Relaxed point defects in NbSi2 (P6222)

Each is one defect in a periodic cell, named by the atoms that it adds and removes. Nearby atoms may have rearranged, and its site needn't be the most stable one. Unless it was free, the lattice is the bulk crystal's, which may come from another functional.

One interstitial He atom (HeNb6Si12), relaxed in r2SCAN with the lattice free:
19
Lattice="4.8088 0 -0.0001 2.4045 -4.2544 -0.0175 0.0002 -0.0572 -13.25" pbc="T T T"
Si 3.405 -3.761 -12.218
Si 3.515 -0.664 -12.228
Nb 5.862 -2.197 -12.102
Si 3.352 -2.264 -10.405
Nb 4.76 -4.286 -9.912
He 6.888 -4.286 -9.911
Si 5.757 -2.053 -9.401
Nb 3.457 -2.12 -7.704
Si 5.919 -3.653 -7.579
Si 1.001 -0.556 -7.588
Nb 5.858 -2.119 -5.465
Si 3.399 -3.531 -5.443
Si 3.512 -0.717 -5.438
Nb 4.662 -4.257 -3.287
Si 2.253 -2.921 -3.281
Si 4.657 -1.338 -3.276
Si 5.916 -3.543 -1.118
Nb 3.454 -2.141 -1.091
Si 0.995 -0.729 -1.114
